Relaxed structures: F-43m ScPtSb(110) on Pm-3m TlCl(110)

3 cells of ScPtSb(110) on 4 of TlCl(110), with [1-1-2] along [001]; the film is strained by −2.2% and −2.2% in the plane and +1.9% along its normal. The learned potential PET-MAD placed the film on the substrate, for up to three pairs of terminations. DFT then relaxed up to 6 Å on each side of the interface, with the rest of the substrate held and the rest of the film rigid, and the same atoms of each slab alone.

The interface (28 Cl, 30 Pt, 30 Sb, 30 Sc and 28 Tl atoms), relaxed in r2SCAN+rVV10:
146
Lattice="7.5924 0 0 0 10.7372 0 0 0 53.76" pbc="T T F"
Tl 3.785 5.367 6.886
Tl 7.582 5.367 6.886
Tl 3.785 10.735 6.886
Tl 7.582 10.735 6.886
Cl 1.888 2.689 6.954
Cl 5.684 2.689 6.954
Cl 1.888 8.058 6.954
Cl 5.684 8.058 6.954
Cl 1.896 0 9.514
Cl 5.692 0 9.514
Cl 1.896 5.369 9.514
Cl 5.692 5.369 9.514
Tl 0.003 2.684 9.569
Tl 3.8 2.684 9.569
Tl 0.003 8.053 9.569
Tl 3.8 8.053 9.569
Tl 0 0 12.32
Tl 3.796 0 12.32
Cl 1.898 2.684 12.32
Cl 5.694 2.684 12.32
Tl 0 5.369 12.32
Tl 3.796 5.369 12.32
Cl 1.898 8.053 12.32
Cl 5.694 8.053 12.32
Cl 1.898 0 15.004
Cl 5.694 0 15.004
Tl 0 2.684 15.004
Tl 3.796 2.684 15.004
Cl 1.898 5.369 15.004
Cl 5.694 5.369 15.004
Tl 0 8.053 15.004
Tl 3.796 8.053 15.004
Tl 0 0 17.689
Tl 3.796 0 17.689
Cl 1.898 2.684 17.689
Cl 5.694 2.684 17.689
Tl 0 5.369 17.689
Tl 3.796 5.369 17.689
Cl 1.898 8.053 17.689
Cl 5.694 8.053 17.689
Tl 0.044 2.531 20.114
Cl 1.961 0.049 20.322
Cl 1.942 5.243 20.276
Cl 5.616 5.397 20.309
Tl 3.821 7.951 20.268
Cl 5.741 10.66 20.441
Tl 3.816 2.744 20.643
Tl 0.103 8.462 20.753
Tl 7.445 5.036 22.636
Tl 6.921 1.913 23.484
Tl 4.073 10.118 23.473
Cl 2.478 2.131 23.617
Tl 2.481 6.678 23.615
Cl 0.626 9.891 23.588
Cl 5.935 7.398 23.719
Cl 4.755 4.353 24.431
Sc 3.209 2.807 25.955
Sb 0.56 4.621 25.97
Sc 5.702 6.286 26.012
Sb 5.591 0.959 26.069
Sb 3.116 8.238 26.145
Sc 0.622 9.914 26.063
Pt 0.607 1.915 26.247
Pt 3.084 5.507 26.316
Pt 5.686 9.019 26.335
Sb 1.921 0.967 28.358
Pt 4.424 1.876 28.395
Sc 6.995 2.729 28.364
Sb 4.435 4.544 28.398
Pt 6.961 5.419 28.381
Sc 1.917 6.318 28.418
Sb 6.99 8.087 28.402
Sc 4.473 9.892 28.428
Pt 1.891 9.038 28.457
Sb 5.694 0.971 30.66
Pt 0.658 1.844 30.655
Sc 3.196 2.728 30.662
Sb 0.63 4.541 30.661
Pt 3.192 5.417 30.675
Sc 5.734 6.302 30.662
Sb 3.167 8.12 30.681
Pt 5.726 8.995 30.671
Sc 0.663 9.898 30.677
Sb 1.905 0.96 32.941
Pt 4.458 1.839 32.942
Sc 7 2.726 32.941
Sb 4.436 4.539 32.941
Pt 6.989 5.418 32.942
Sc 1.938 6.305 32.941
Sb 6.966 8.118 32.941
Pt 1.928 8.997 32.942
Sc 4.469 9.884 32.941
Sb 5.701 0.96 35.224
Pt 0.662 1.839 35.225
Sc 3.203 2.726 35.224
Sb 0.639 4.539 35.224
Pt 3.193 5.418 35.225
Sc 5.734 6.305 35.224
Sb 3.17 8.118 35.224
Pt 5.724 8.997 35.225
Sc 0.673 9.884 35.224
Sb 1.905 0.96 37.507
Pt 4.458 1.839 37.508
Sc 7 2.726 37.507
Sb 4.436 4.539 37.507
Pt 6.989 5.418 37.508
Sc 1.938 6.305 37.507
Sb 6.966 8.118 37.507
Pt 1.928 8.997 37.508
Sc 4.469 9.884 37.507
Sb 5.701 0.96 39.789
Pt 0.662 1.839 39.791
Sc 3.203 2.726 39.79
Sb 0.639 4.539 39.789
Pt 3.193 5.418 39.791
Sc 5.734 6.305 39.79
Sb 3.17 8.118 39.789
Pt 5.724 8.997 39.791
Sc 0.673 9.884 39.79
Sb 1.905 0.96 42.072
Pt 4.458 1.839 42.074
Sc 7 2.726 42.073
Sb 4.436 4.539 42.072
Pt 6.989 5.418 42.074
Sc 1.938 6.305 42.073
Sb 6.966 8.118 42.072
Pt 1.928 8.997 42.074
Sc 4.469 9.884 42.073
Sb 5.717 0.95 44.341
Pt 0.654 1.844 44.348
Sb 0.655 4.53 44.341
Pt 3.185 5.423 44.348
Sb 3.186 8.109 44.341
Pt 5.716 9.002 44.348
Sc 3.196 2.734 44.36
Sc 5.726 6.313 44.36
Sc 0.665 9.892 44.36
Pt 4.383 1.894 46.457
Pt 6.914 5.473 46.457
Pt 1.852 9.052 46.457
Sc 6.945 2.769 46.554
Sc 1.884 6.348 46.554
Sc 4.415 9.927 46.554
Sb 1.814 1.025 46.831
Sb 4.345 4.604 46.831
Sb 6.876 8.183 46.831

The strained slab of F-43m ScPtSb(110) alone (30 Pt, 30 Sb and 30 Sc atoms), relaxed in r2SCAN+rVV10:
90
Lattice="7.5924 0 0 0 10.7372 0 0 0 34.56" pbc="T T F"
Sb 5.562 1.038 6.814
Sb 0.501 4.617 6.814
Sb 3.031 8.196 6.814
Sc 3.113 2.772 7.101
Sc 5.644 6.351 7.101
Sc 0.583 9.93 7.101
Pt 0.578 1.879 7.212
Pt 3.108 5.458 7.212
Pt 5.639 9.037 7.212
Sb 1.905 0.944 9.305
Pt 4.414 1.857 9.318
Sc 6.977 2.726 9.281
Sb 4.436 4.523 9.305
Pt 6.944 5.436 9.318
Sc 1.916 6.305 9.281
Sb 6.967 8.102 9.305
Pt 1.883 9.015 9.318
Sc 4.446 9.884 9.281
Sb 5.686 0.954 11.569
Pt 0.651 1.83 11.577
Sc 3.188 2.72 11.576
Sb 0.624 4.533 11.569
Pt 3.182 5.409 11.577
Sc 5.719 6.299 11.576
Sb 3.155 8.112 11.569
Pt 5.713 8.988 11.577
Sc 0.657 9.878 11.576
Sb 1.893 0.952 13.849
Sc 6.988 2.718 13.85
Sb 4.424 4.531 13.849
Sc 1.927 6.297 13.85
Sb 6.955 8.11 13.849
Sc 4.457 9.876 13.85
Pt 4.447 1.831 13.851
Pt 6.978 5.41 13.851
Pt 1.916 8.989 13.851
Sb 5.689 0.952 16.132
Pt 0.651 1.831 16.134
Sc 3.192 2.718 16.132
Sb 0.628 4.531 16.132
Pt 3.181 5.41 16.134
Sc 5.723 6.297 16.132
Sb 3.159 8.11 16.132
Pt 5.712 8.989 16.134
Sc 0.661 9.876 16.132
Sb 1.893 0.952 18.415
Pt 4.447 1.831 18.416
Sc 6.988 2.718 18.415
Sb 4.424 4.531 18.415
Pt 6.978 5.41 18.416
Sc 1.927 6.297 18.415
Sb 6.955 8.11 18.415
Pt 1.916 8.989 18.416
Sc 4.457 9.876 18.415
Sb 5.689 0.952 20.698
Pt 0.651 1.831 20.699
Sc 3.192 2.718 20.698
Sb 0.628 4.531 20.698
Pt 3.181 5.41 20.699
Sc 5.723 6.297 20.698
Sb 3.159 8.11 20.698
Pt 5.712 8.989 20.699
Sc 0.661 9.876 20.698
Sb 1.893 0.952 22.981
Pt 4.447 1.831 22.982
Sc 6.988 2.718 22.981
Sb 4.424 4.531 22.981
Pt 6.978 5.41 22.982
Sc 1.927 6.297 22.981
Sb 6.955 8.11 22.981
Pt 1.916 8.989 22.982
Sc 4.457 9.876 22.981
Sb 5.705 0.942 25.249
Sb 0.644 4.521 25.249
Sb 3.174 8.101 25.249
Pt 0.643 1.836 25.256
Sc 3.184 2.725 25.268
Pt 3.174 5.415 25.256
Sc 5.715 6.305 25.268
Pt 5.704 8.994 25.256
Sc 0.653 9.884 25.268
Pt 4.372 1.886 27.366
Pt 6.903 5.465 27.366
Pt 1.841 9.044 27.366
Sc 6.934 2.761 27.462
Sc 1.872 6.34 27.462
Sc 4.403 9.919 27.462
Sb 1.803 1.017 27.739
Sb 4.333 4.596 27.739
Sb 6.864 8.175 27.739
